Relaxed surfaces of ZnV3O8 (Iba2)

Miller indices refer to the conventional cell with roughly a = 9.9 Å, b = 14.3 Å, c = 8.4 Å. A slab's termination, or an adsorbate's site, needn't be the most stable one. Unless it was free, the lattice is the bulk crystal's, which may come from another functional.

A (110) slab with O2H added as an adsorbate (1 H, 34 O, 12 V and 4 Zn atoms, net moment 3 μB), relaxed in r2SCAN+U with the first 16 atoms held:
51
Lattice="8.417 0 0 4.2085 8.6749 0 0 0 21.6598" pbc="T T F"
O 2.61 1.249 6.153
O 9.641 3.871 6.227
O 6.926 1.047 6.297
O 3.972 3.958 6.299
O 9.753 7.034 6.376
O 4.023 6.889 6.567
V 2.579 3.016 6.685
O 6.78 6.568 6.718
V 11.097 7.914 6.753
O 6.68 3.922 6.922
Zn 8.494 5.433 6.905
V 5.17 5.292 7.065
V 6.843 8.394 7.138
V 6.811 2.337 7.564
O 5.565 8.572 8.12
O 8.219 8.564 8.054
O 2.531 2.994 8.414
O 5.463 2.064 8.546
O 10.971 8.208 8.489
O 8.182 2.271 8.602
O 4.796 5.087 8.61
O 8.959 4.906 8.712
V 5.206 0.116 9.586
Zn 8.478 0.301 9.601
Zn 4.193 3.346 9.572
V 9.404 3.584 9.55
O 8.943 7.505 10.47
O 3.987 1.43 10.61
O 2.536 4.292 10.581
O 1.306 1.63 10.668
O 6.749 0.674 10.765
O 4.841 7.414 10.761
O 5.536 3.827 10.923
O 8.198 3.824 11.027
V 2.642 1.394 11.678
V 6.804 4.009 11.92
V 2.643 4.588 12.292
Zn 8.472 6.99 12.339
V 5.241 7.06 12.3
O 6.78 5.78 12.417
O 6.76 8.492 12.368
V 6.754 0.756 12.49
O 4.014 5.519 12.626
O 2.714 2.807 12.784
O 9.723 5.452 12.765
O 6.755 2.509 12.954
O 9.63 8.588 12.992
O 12.372 8.563 12.996
H 4.321 8.399 14.42
O 5.56 7.066 14.485
O 4.87 7.94 15.176

A (110) slab with O2H added as an adsorbate (1 H, 34 O, 12 V and 4 Zn atoms, net moment 3 μB), relaxed in r2SCAN+U with the first 16 atoms held:
51
Lattice="8.417 0 0 4.2085 8.6749 0 0 0 21.6598" pbc="T T F"
O 2.61 1.249 6.153
O 9.641 3.871 6.227
O 6.926 1.047 6.297
O 3.972 3.958 6.299
O 9.753 7.034 6.376
O 4.023 6.889 6.567
V 2.579 3.016 6.685
O 6.78 6.568 6.718
V 11.097 7.914 6.753
O 6.68 3.922 6.922
Zn 8.494 5.433 6.905
V 5.17 5.292 7.065
V 6.843 8.394 7.138
V 6.811 2.337 7.564
O 5.565 8.572 8.12
O 8.219 8.564 8.054
O 2.531 3.021 8.416
O 10.976 8.195 8.499
O 5.48 2.056 8.562
O 8.199 2.274 8.56
O 4.801 5.084 8.614
O 8.962 4.929 8.697
Zn 4.199 3.336 9.525
V 9.354 3.58 9.522
V 5.205 0.105 9.609
Zn 8.516 0.236 9.66
O 3.979 1.467 10.546
O 8.914 7.54 10.543
O 1.258 1.677 10.626
O 2.448 4.34 10.598
O 6.766 0.64 10.797
O 8.04 3.824 10.897
O 4.924 7.391 10.9
O 5.337 3.802 11.032
V 2.636 1.495 11.616
V 6.714 4.014 11.885
V 2.556 4.62 12.28
O 6.66 5.742 12.316
O 6.797 8.662 12.286
Zn 8.309 7.03 12.42
V 6.765 0.756 12.526
V 5.028 7.06 12.514
O 3.914 5.684 12.727
O 2.675 2.912 12.797
O 9.614 5.41 12.758
O 6.79 2.497 12.949
O 12.357 8.46 13.022
O 9.623 8.647 13.043
O 5.892 7.247 14.212
O 7.303 7.166 14.381
H 7.498 8.037 14.762

A (110) slab (32 O, 12 V and 4 Zn atoms, net moment 4 μB), relaxed in r2SCAN+U with the first 16 atoms held:
48
Lattice="8.417 0 0 4.2085 8.6749 0 0 0 21.6598" pbc="T T F"
O 2.61 1.249 6.153
O 9.641 3.871 6.227
O 6.926 1.047 6.297
O 3.972 3.958 6.299
O 9.753 7.034 6.376
O 4.023 6.889 6.567
V 2.579 3.016 6.685
O 6.78 6.568 6.718
V 11.097 7.914 6.753
O 6.68 3.922 6.922
Zn 8.494 5.433 6.905
V 5.17 5.292 7.065
V 6.843 8.394 7.138
V 6.811 2.337 7.564
O 5.565 8.572 8.12
O 8.219 8.564 8.054
O 2.535 2.996 8.416
O 10.966 8.202 8.485
O 5.469 2.064 8.554
O 8.188 2.275 8.599
O 4.804 5.07 8.61
O 8.971 4.916 8.706
V 9.404 3.594 9.549
V 5.207 0.102 9.597
Zn 8.465 0.328 9.575
Zn 4.203 3.339 9.585
O 8.938 7.488 10.473
O 3.977 1.408 10.614
O 2.533 4.3 10.582
O 4.905 7.333 10.615
O 1.302 1.631 10.679
O 6.767 0.646 10.754
O 5.51 3.807 10.981
O 8.177 3.848 11.005
V 2.636 1.381 11.686
V 6.808 3.992 11.947
V 5.216 7.082 12.174
V 2.655 4.592 12.29
Zn 8.463 6.967 12.346
O 6.733 8.463 12.37
V 6.819 0.692 12.492
O 6.756 5.775 12.468
O 4.007 5.565 12.615
O 2.739 2.801 12.773
O 9.72 5.42 12.771
O 6.832 2.472 12.941
O 12.428 8.466 12.889
O 9.68 8.535 12.984

A (110) slab with H added as an adsorbate (1 H, 32 O, 12 V and 4 Zn atoms, net moment 5 μB), relaxed in r2SCAN+U with the first 16 atoms held:
49
Lattice="8.417 0 0 4.2085 8.6749 0 0 0 21.6598" pbc="T T F"
O 2.61 1.249 6.153
O 9.641 3.871 6.227
O 6.926 1.047 6.297
O 3.972 3.958 6.299
O 9.753 7.034 6.376
O 4.023 6.889 6.567
V 2.579 3.016 6.685
O 6.78 6.568 6.718
V 11.097 7.914 6.753
O 6.68 3.922 6.922
Zn 8.494 5.433 6.905
V 5.17 5.292 7.065
V 6.843 8.394 7.138
V 6.811 2.337 7.564
O 5.565 8.572 8.12
O 8.219 8.564 8.054
O 2.536 2.991 8.418
O 10.968 8.195 8.485
O 5.471 2.06 8.553
O 8.196 2.285 8.588
O 4.805 5.067 8.61
O 8.989 4.929 8.704
V 9.4 3.593 9.537
V 5.22 0.09 9.62
Zn 8.446 0.321 9.568
Zn 4.203 3.324 9.57
O 8.951 7.456 10.477
O 3.965 1.378 10.612
O 2.531 4.277 10.593
O 4.879 7.311 10.62
O 6.757 0.656 10.732
O 1.278 1.622 10.694
O 5.487 3.787 10.98
O 8.163 3.858 10.977
V 2.625 1.362 11.68
V 6.797 3.991 11.929
V 5.2 7.06 12.176
V 2.665 4.552 12.296
Zn 8.453 6.858 12.28
O 6.699 8.459 12.373
V 6.926 0.724 12.503
O 6.748 5.765 12.469
O 4.007 5.536 12.634
O 2.755 2.77 12.79
O 9.72 5.359 12.796
O 6.859 2.519 12.954
O 12.439 8.389 12.97
O 9.562 8.451 13.078
H 9.293 8.662 13.978

A (110) slab with H added as an adsorbate (1 H, 32 O, 12 V and 4 Zn atoms, net moment 5 μB), relaxed in r2SCAN+U with the first 16 atoms held:
49
Lattice="8.417 0 0 4.2085 8.6749 0 0 0 21.6598" pbc="T T F"
O 2.61 1.249 6.153
O 9.641 3.871 6.227
O 6.926 1.047 6.297
O 3.972 3.958 6.299
O 9.753 7.034 6.376
O 4.023 6.889 6.567
V 2.579 3.016 6.685
O 6.78 6.568 6.718
V 11.097 7.914 6.753
O 6.68 3.922 6.922
Zn 8.494 5.433 6.905
V 5.17 5.292 7.065
V 6.843 8.394 7.138
V 6.811 2.337 7.564
O 5.565 8.572 8.12
O 8.219 8.564 8.054
O 2.524 2.996 8.413
O 10.969 8.21 8.487
O 5.474 2.073 8.568
O 8.192 2.268 8.585
O 4.81 5.067 8.612
O 8.977 4.92 8.7
V 5.21 0.111 9.591
Zn 8.472 0.339 9.58
Zn 4.184 3.336 9.573
V 9.386 3.597 9.557
O 8.968 7.491 10.48
O 3.963 1.397 10.59
O 2.491 4.285 10.584
O 4.876 7.344 10.64
O 1.279 1.654 10.695
O 6.763 0.683 10.754
O 8.052 3.88 10.933
O 5.344 3.856 11.086
V 2.635 1.375 11.681
V 6.736 4.031 11.94
V 5.195 7.125 12.206
V 2.805 4.587 12.278
Zn 8.426 7.049 12.335
O 6.761 8.444 12.386
V 6.828 0.751 12.489
O 6.729 5.779 12.497
O 2.785 2.749 12.764
O 3.998 5.716 12.777
O 9.616 5.443 12.915
O 12.451 8.555 12.896
O 6.833 2.531 12.955
O 9.702 8.584 12.996
H 9.29 5.09 13.75

A (110) slab with H added as an adsorbate (1 H, 32 O, 12 V and 4 Zn atoms, net moment 5 μB), relaxed in r2SCAN+U with the first 16 atoms held:
49
Lattice="8.417 0 0 4.2085 8.6749 0 0 0 21.6598" pbc="T T F"
O 2.61 1.249 6.153
O 9.641 3.871 6.227
O 6.926 1.047 6.297
O 3.972 3.958 6.299
O 9.753 7.034 6.376
O 4.023 6.889 6.567
V 2.579 3.016 6.685
O 6.78 6.568 6.718
V 11.097 7.914 6.753
O 6.68 3.922 6.922
Zn 8.494 5.433 6.905
V 5.17 5.292 7.065
V 6.843 8.394 7.138
V 6.811 2.337 7.564
O 5.565 8.572 8.12
O 8.219 8.564 8.054
O 2.541 2.994 8.42
O 10.968 8.185 8.482
O 5.471 2.055 8.551
O 8.194 2.282 8.597
O 4.795 5.081 8.608
O 8.981 4.919 8.709
V 9.403 3.59 9.544
V 5.229 0.071 9.616
Zn 8.459 0.336 9.583
Zn 4.21 3.328 9.555
O 8.933 7.443 10.467
O 2.545 4.283 10.596
O 4.908 7.321 10.616
O 6.783 0.603 10.736
O 4.023 1.383 10.663
O 1.336 1.628 10.667
O 5.504 3.835 10.932
O 8.185 3.825 11.004
V 2.651 1.378 11.69
V 6.794 4.003 11.916
V 5.254 7.049 12.159
V 2.688 4.566 12.294
Zn 8.504 6.903 12.345
O 6.781 5.792 12.446
O 6.675 8.486 12.413
V 6.598 0.736 12.511
O 4.037 5.55 12.626
O 2.751 2.779 12.798
O 9.749 5.365 12.802
O 6.743 2.552 12.947
O 12.455 8.447 13.041
O 9.588 8.428 13.088
H 0.375 0.326 13.615

A (110) slab with H added as an adsorbate (1 H, 32 O, 12 V and 4 Zn atoms, net moment 5 μB), relaxed in r2SCAN+U with the first 16 atoms held:
49
Lattice="8.417 0 0 4.2085 8.6749 0 0 0 21.6598" pbc="T T F"
O 2.61 1.249 6.153
O 9.641 3.871 6.227
O 6.926 1.047 6.297
O 3.972 3.958 6.299
O 9.753 7.034 6.376
O 4.023 6.889 6.567
V 2.579 3.016 6.685
O 6.78 6.568 6.718
V 11.097 7.914 6.753
O 6.68 3.922 6.922
Zn 8.494 5.433 6.905
V 5.17 5.292 7.065
V 6.843 8.394 7.138
V 6.811 2.337 7.564
O 5.565 8.572 8.12
O 8.219 8.564 8.054
O 2.528 3.004 8.413
O 5.465 2.07 8.549
O 10.968 8.243 8.493
O 8.177 2.265 8.601
O 4.799 5.07 8.609
O 8.936 4.86 8.711
V 5.171 0.147 9.579
Zn 8.517 0.401 9.571
Zn 4.17 3.333 9.582
V 9.418 3.559 9.586
O 8.933 7.545 10.496
O 3.989 1.461 10.574
O 1.266 1.692 10.642
O 2.518 4.33 10.6
O 4.806 7.399 10.654
O 6.717 0.72 10.825
O 5.493 3.855 10.954
O 8.143 3.867 11.042
V 2.653 1.434 11.714
V 6.766 4.064 11.929
V 5.215 7.095 12.182
V 2.601 4.659 12.309
Zn 8.38 7.052 12.333
O 6.715 5.797 12.443
V 6.717 0.836 12.512
O 6.703 8.423 12.46
O 3.978 5.626 12.667
O 2.66 2.928 12.838
O 9.667 5.539 12.763
O 6.719 2.519 12.997
O 9.637 8.668 13.047
O 12.481 8.588 13.1
H 0.516 0.522 13.464

A (110) slab with H added as an adsorbate (1 H, 32 O, 12 V and 4 Zn atoms, net moment 5 μB), relaxed in r2SCAN+U with the first 16 atoms held:
49
Lattice="8.417 0 0 4.2085 8.6749 0 0 0 21.6598" pbc="T T F"
O 2.61 1.249 6.153
O 9.641 3.871 6.227
O 6.926 1.047 6.297
O 3.972 3.958 6.299
O 9.753 7.034 6.376
O 4.023 6.889 6.567
V 2.579 3.016 6.685
O 6.78 6.568 6.718
V 11.097 7.914 6.753
O 6.68 3.922 6.922
Zn 8.494 5.433 6.905
V 5.17 5.292 7.065
V 6.843 8.394 7.138
V 6.811 2.337 7.564
O 5.565 8.572 8.12
O 8.219 8.564 8.054
O 2.527 3.006 8.421
O 11.004 8.197 8.475
O 5.461 2.071 8.571
O 8.19 2.292 8.588
O 4.805 5.069 8.612
O 8.972 4.957 8.737
V 5.233 0.252 9.552
Zn 8.472 0.298 9.578
Zn 4.174 3.366 9.609
V 9.393 3.589 9.559
H 8.911 6.525 9.889
O 8.892 7.322 10.445
O 2.5 4.297 10.601
O 4.887 7.314 10.637
O 3.946 1.426 10.671
O 1.277 1.639 10.676
O 6.787 0.666 10.764
O 5.483 3.804 11.003
O 8.153 3.863 10.992
V 2.598 1.38 11.712
V 6.79 3.993 11.957
V 5.188 7.073 12.199
V 2.62 4.587 12.32
Zn 8.44 6.989 12.343
O 6.696 8.458 12.395
V 6.804 0.693 12.497
O 6.726 5.759 12.49
O 3.971 5.559 12.643
O 2.685 2.802 12.804
O 9.686 5.409 12.802
O 6.829 2.476 12.949
O 12.398 8.453 12.912
O 9.645 8.55 12.964

A (110) slab with H2O added as an adsorbate (2 H, 33 O, 12 V and 4 Zn atoms, net moment 4 μB), relaxed in r2SCAN+U with the first 16 atoms held:
51
Lattice="8.417 0 0 4.2085 8.6749 0 0 0 21.6598" pbc="T T F"
O 2.61 1.249 6.153
O 9.641 3.871 6.227
O 6.926 1.047 6.297
O 3.972 3.958 6.299
O 9.753 7.034 6.376
O 4.023 6.889 6.567
V 2.579 3.016 6.685
O 6.78 6.568 6.718
V 11.097 7.914 6.753
O 6.68 3.922 6.922
Zn 8.494 5.433 6.905
V 5.17 5.292 7.065
V 6.843 8.394 7.138
V 6.811 2.337 7.564
O 5.565 8.572 8.12
O 8.219 8.564 8.054
O 2.539 2.994 8.414
O 10.953 8.202 8.49
O 5.477 2.06 8.56
O 8.204 2.286 8.576
O 4.813 5.066 8.613
O 9.021 4.955 8.683
V 9.399 3.614 9.523
V 5.2 0.099 9.629
Zn 8.447 0.353 9.557
Zn 4.197 3.332 9.568
O 3.937 1.399 10.576
O 2.515 4.306 10.574
O 4.836 7.354 10.595
O 8.959 7.529 10.594
O 6.761 0.718 10.743
O 1.262 1.671 10.685
O 8.098 3.926 10.884
O 5.418 3.739 11.038
V 2.614 1.393 11.664
V 6.778 4.028 11.896
V 5.156 7.111 12.153
V 2.643 4.582 12.277
O 6.701 8.477 12.328
O 6.656 5.768 12.414
Zn 8.343 6.909 12.392
V 6.906 0.837 12.48
O 3.946 5.614 12.627
O 2.755 2.801 12.771
O 9.677 5.348 12.774
O 12.446 8.506 12.903
O 6.993 2.596 12.961
O 5.539 0.187 13.094
H 8.939 7.959 14.418
O 8.349 7.181 14.478
H 8.901 6.459 14.801

A (110) slab with H2O added as an adsorbate (2 H, 33 O, 12 V and 4 Zn atoms, net moment 4 μB), relaxed in r2SCAN+U with the first 16 atoms held:
51
Lattice="8.417 0 0 4.2085 8.6749 0 0 0 21.6598" pbc="T T F"
O 2.61 1.249 6.153
O 9.641 3.871 6.227
O 6.926 1.047 6.297
O 3.972 3.958 6.299
O 9.753 7.034 6.376
O 4.023 6.889 6.567
V 2.579 3.016 6.685
O 6.78 6.568 6.718
V 11.097 7.914 6.753
O 6.68 3.922 6.922
Zn 8.494 5.433 6.905
V 5.17 5.292 7.065
V 6.843 8.394 7.138
V 6.811 2.337 7.564
O 5.565 8.572 8.12
O 8.219 8.564 8.054
O 2.527 2.975 8.409
O 5.436 2.043 8.502
O 10.991 8.216 8.495
O 8.161 2.27 8.626
O 4.698 5.153 8.582
O 8.934 4.859 8.756
Zn 4.228 3.339 9.541
V 5.234 0.14 9.577
Zn 8.472 0.264 9.634
V 9.428 3.535 9.57
O 5.872 4.01 10.45
O 9.012 7.505 10.454
O 4.061 1.455 10.647
O 1.372 1.564 10.589
O 2.625 4.212 10.57
O 6.74 0.765 10.759
O 4.709 7.43 10.904
O 8.372 3.671 11.202
V 2.658 1.35 11.659
V 6.841 4.076 11.745
V 2.815 4.476 12.272
O 7.032 5.81 12.306
V 5.43 6.871 12.263
Zn 8.733 6.941 12.315
O 6.756 8.468 12.328
V 6.558 1.038 12.466
O 4.345 5.175 12.519
O 2.714 2.743 12.805
O 6.222 2.768 12.797
O 10.041 5.514 12.802
O 9.675 8.59 13.022
O 8.073 0.824 13.202
H 4.217 8.624 13.668
O 4.786 7.384 13.954
H 4.149 6.757 14.315

A (110) slab with H2O added as an adsorbate (2 H, 33 O, 12 V and 4 Zn atoms, net moment 4 μB), relaxed in r2SCAN+U with the first 16 atoms held:
51
Lattice="8.417 0 0 4.2085 8.6749 0 0 0 21.6598" pbc="T T F"
O 2.61 1.249 6.153
O 9.641 3.871 6.227
O 6.926 1.047 6.297
O 3.972 3.958 6.299
O 9.753 7.034 6.376
O 4.023 6.889 6.567
V 2.579 3.016 6.685
O 6.78 6.568 6.718
V 11.097 7.914 6.753
O 6.68 3.922 6.922
Zn 8.494 5.433 6.905
V 5.17 5.292 7.065
V 6.843 8.394 7.138
V 6.811 2.337 7.564
O 5.565 8.572 8.12
O 8.219 8.564 8.054
O 2.535 2.994 8.416
O 5.464 2.062 8.548
O 10.971 8.202 8.488
O 8.186 2.275 8.598
O 4.797 5.086 8.61
O 8.966 4.912 8.709
V 9.403 3.586 9.544
V 5.209 0.111 9.591
Zn 8.472 0.297 9.602
Zn 4.2 3.344 9.571
O 8.941 7.497 10.47
O 3.986 1.423 10.616
O 2.537 4.299 10.582
O 1.308 1.623 10.667
O 4.865 7.376 10.748
O 6.754 0.671 10.751
O 5.524 3.826 10.935
O 8.196 3.824 11.013
V 2.64 1.39 11.68
V 6.808 4.002 11.919
V 2.646 4.583 12.29
Zn 8.48 6.981 12.341
V 5.244 7.076 12.296
O 6.783 5.77 12.439
O 6.752 8.489 12.374
V 6.772 0.74 12.488
O 4.011 5.518 12.664
O 2.717 2.807 12.789
O 9.722 5.429 12.783
O 12.375 8.565 12.941
O 6.774 2.516 12.956
O 9.646 8.557 12.992
O 5.412 7.093 14.537
H 4.736 7.76 14.726
H 5.049 6.254 14.844

A (110) slab with H2O added as an adsorbate (2 H, 33 O, 12 V and 4 Zn atoms, net moment 4 μB), relaxed in r2SCAN+U with the first 16 atoms held:
51
Lattice="8.417 0 0 4.2085 8.6749 0 0 0 21.6598" pbc="T T F"
O 2.61 1.249 6.153
O 9.641 3.871 6.227
O 6.926 1.047 6.297
O 3.972 3.958 6.299
O 9.753 7.034 6.376
O 4.023 6.889 6.567
V 2.579 3.016 6.685
O 6.78 6.568 6.718
V 11.097 7.914 6.753
O 6.68 3.922 6.922
Zn 8.494 5.433 6.905
V 5.17 5.292 7.065
V 6.843 8.394 7.138
V 6.811 2.337 7.564
O 5.565 8.572 8.12
O 8.219 8.564 8.054
O 2.544 2.988 8.413
O 10.95 8.207 8.491
O 5.481 2.06 8.566
O 8.211 2.289 8.563
O 4.821 5.06 8.615
O 9.059 4.968 8.669
V 9.4 3.617 9.51
V 5.196 0.099 9.638
Zn 8.438 0.361 9.554
Zn 4.197 3.328 9.569
O 3.917 1.382 10.561
O 2.508 4.294 10.574
O 4.799 7.359 10.594
O 8.966 7.525 10.61
O 6.75 0.738 10.747
O 1.239 1.685 10.687
O 8.042 3.966 10.81
O 5.373 3.705 11.082
V 2.599 1.388 11.656
V 6.765 4.038 11.876
V 5.119 7.118 12.154
V 2.632 4.561 12.276
Zn 8.305 6.837 12.345
O 6.667 8.477 12.315
O 6.615 5.769 12.403
V 6.926 0.888 12.482
O 3.91 5.624 12.633
O 2.757 2.786 12.77
O 9.642 5.29 12.76
O 7.081 2.644 12.949
O 12.424 8.507 12.916
O 5.547 0.349 13.146
H 8.97 8.025 14.28
O 8.406 7.222 14.365
H 8.978 6.53 14.718

A (110) slab with NH3 added as an adsorbate (3 H, 1 N, 32 O, 12 V and 4 Zn atoms, net moment 4 μB), relaxed in r2SCAN+U with the first 16 atoms held:
52
Lattice="8.417 0 0 4.2085 8.6749 0 0 0 21.6598" pbc="T T F"
O 2.61 1.249 6.153
O 9.641 3.871 6.227
O 6.926 1.047 6.297
O 3.972 3.958 6.299
O 9.753 7.034 6.376
O 4.023 6.889 6.567
V 2.579 3.016 6.685
O 6.78 6.568 6.718
V 11.097 7.914 6.753
O 6.68 3.922 6.922
Zn 8.494 5.433 6.905
V 5.17 5.292 7.065
V 6.843 8.394 7.138
V 6.811 2.337 7.564
O 5.565 8.572 8.12
O 8.219 8.564 8.054
O 2.538 2.993 8.414
O 10.952 8.197 8.49
O 5.476 2.06 8.557
O 8.202 2.287 8.581
O 4.811 5.068 8.612
O 9.014 4.952 8.687
Zn 8.448 0.357 9.549
V 9.401 3.615 9.529
V 5.196 0.09 9.631
Zn 4.201 3.332 9.564
O 3.942 1.401 10.582
O 2.524 4.303 10.574
O 4.861 7.357 10.581
O 8.954 7.528 10.601
O 6.768 0.708 10.739
O 1.267 1.673 10.685
O 8.118 3.918 10.911
O 5.436 3.763 11.019
V 2.616 1.402 11.667
V 6.783 4.035 11.902
V 5.176 7.108 12.138
V 2.662 4.587 12.275
O 6.671 5.769 12.437
O 6.691 8.5 12.36
V 6.896 0.812 12.475
Zn 8.449 7.006 12.502
O 3.971 5.615 12.628
O 2.765 2.804 12.778
O 9.709 5.355 12.782
O 12.455 8.502 12.9
O 5.539 0.104 13.049
O 6.95 2.576 12.96
N 8.217 7.106 14.566
H 7.695 7.939 14.81
H 7.75 6.293 14.947
H 9.14 7.184 14.975

A (110) slab with NH3 added as an adsorbate (3 H, 1 N, 32 O, 12 V and 4 Zn atoms, net moment 4 μB), relaxed in r2SCAN+U with the first 16 atoms held:
52
Lattice="8.417 0 0 4.2085 8.6749 0 0 0 21.6598" pbc="T T F"
O 2.61 1.249 6.153
O 9.641 3.871 6.227
O 6.926 1.047 6.297
O 3.972 3.958 6.299
O 9.753 7.034 6.376
O 4.023 6.889 6.567
V 2.579 3.016 6.685
O 6.78 6.568 6.718
V 11.097 7.914 6.753
O 6.68 3.922 6.922
Zn 8.494 5.433 6.905
V 5.17 5.292 7.065
V 6.843 8.394 7.138
V 6.811 2.337 7.564
O 5.565 8.572 8.12
O 8.219 8.564 8.054
O 2.535 2.994 8.416
O 5.463 2.063 8.547
O 10.972 8.202 8.488
O 8.185 2.276 8.597
O 4.797 5.086 8.61
O 8.967 4.909 8.71
V 9.401 3.581 9.544
V 5.21 0.113 9.587
Zn 8.474 0.278 9.616
Zn 4.201 3.343 9.569
O 8.942 7.49 10.456
O 3.986 1.419 10.616
O 2.536 4.293 10.588
O 6.746 0.675 10.746
O 1.308 1.622 10.67
O 4.873 7.389 10.768
O 5.522 3.83 10.937
O 8.195 3.819 11.014
V 2.641 1.388 11.68
V 6.806 3.997 11.921
V 2.646 4.574 12.295
Zn 8.496 6.965 12.312
V 5.235 7.062 12.324
O 6.751 8.499 12.395
V 6.758 0.737 12.486
O 6.795 5.766 12.454
O 4.008 5.513 12.666
O 2.72 2.801 12.797
O 9.72 5.417 12.796
O 12.352 8.564 12.925
O 6.769 2.518 12.96
O 9.633 8.545 12.991
N 5.442 7.142 14.571
H 5.801 8.051 14.838
H 6.038 6.422 14.961
H 4.512 7.047 14.96
